Relaxed crystal structures

CuAu2TaTe4 (P-42m), relaxed in HSE06:
{"group": "P-42m", "cell": {"a": 6.26, "c": 6.131}, "sites": [["Ta", "1a", 0, 0, 0], ["Cu", "1c", 0, 0, 0.5], ["Au", "2e", 0.5, 0, 0], ["Te", "4n", 0.2418, 0.2418, 0.2617]]}

Cu3Au3Ta2Te8 (R3m), relaxed in HSE06:
{"group": "R3m", "cell": {"a": 8.749, "c": 21.315}, "sites": [["Ta", "3a", 0, 0, 0], ["Ta", "3a", 0, 0, 0.4991], ["Au", "9b", 0.1676, 0.8324, 0.0815], ["Cu", "9b", 0.8318, 0.1682, 0.9174], ["Te", "3a", 0, 0, 0.1262], ["Te", "9b", 0.1629, 0.8371, 0.9533], ["Te", "3a", 0, 0, 0.6233], ["Te", "9b", 0.1687, 0.8313, 0.4621]]}

CuAsTe (Pnma), relaxed in HSE06:
{"group": "Pnma", "cell": {"a": 12.394, "b": 4.191, "c": 5.781}, "sites": [["Cu", "4c", 0.1629, 0.25, 0.1062], ["As", "4c", 0.0162, 0.25, 0.3752], ["Te", "4c", 0.1634, 0.75, 0.8552]]}

Cu3Au3Ta2Se8 (R3m), relaxed in HSE06:
{"group": "R3m", "cell": {"a": 8.41, "c": 20.517}, "sites": [["Ta", "3a", 0, 0, 0], ["Ta", "3a", 0, 0, 0.5018], ["Au", "9b", 0.1687, 0.8313, 0.0817], ["Cu", "9b", 0.8314, 0.1686, 0.9191], ["Se", "3a", 0, 0, 0.1207], ["Se", "9b", 0.156, 0.844, 0.9551], ["Se", "3a", 0, 0, 0.6206], ["Se", "9b", 0.1616, 0.8384, 0.4664]]}

Cu3Au3Nb2Se8 (R3m), relaxed in HSE06:
{"group": "R3m", "cell": {"a": 8.39, "c": 20.46}, "sites": [["Nb", "3a", 0, 0, 0], ["Nb", "3a", 0, 0, 0.502], ["Au", "9b", 0.1686, 0.8314, 0.0818], ["Cu", "9b", 0.8315, 0.1685, 0.9191], ["Se", "3a", 0, 0, 0.121], ["Se", "9b", 0.1565, 0.8435, 0.9551], ["Se", "3a", 0, 0, 0.6211], ["Se", "9b", 0.162, 0.838, 0.4663]]}

Cu3Au3Ta2Se8 (R3m), relaxed in HSE06:
{"group": "R3m", "cell": {"a": 8.171, "c": 25.45}, "sites": [["Cu", "9b", 0.1648, 0.8352, 0], ["Au", "9b", 0.1719, 0.8281, 0.4628], ["Ta", "3a", 0, 0, 0.4018], ["Ta", "3a", 0, 0, 0.9347], ["Se", "3a", 0, 0, 0.3066], ["Se", "3a", 0, 0, 0.8341], ["Se", "9b", 0.1651, 0.8349, 0.0972], ["Se", "9b", 0.1741, 0.8259, 0.6324]]}

Cu3Au3Ta2Se8 (C222), relaxed in HSE06:
{"group": "C222", "cell": {"a": 11.662, "b": 12.05, "c": 5.938}, "sites": [["Ta", "2a", 0, 0, 0], ["Ta", "2b", 0.5, 0, 0], ["Cu", "4e", 0.2476, 0, 0], ["Au", "4g", 0, 0.2467, 0], ["Cu", "2d", 0, 0, 0.5], ["Au", "2c", 0.5, 0, 0.5], ["Se", "8l", 0.1231, 0.1108, 0.2471], ["Se", "8l", 0.6281, 0.1166, 0.2304]]}
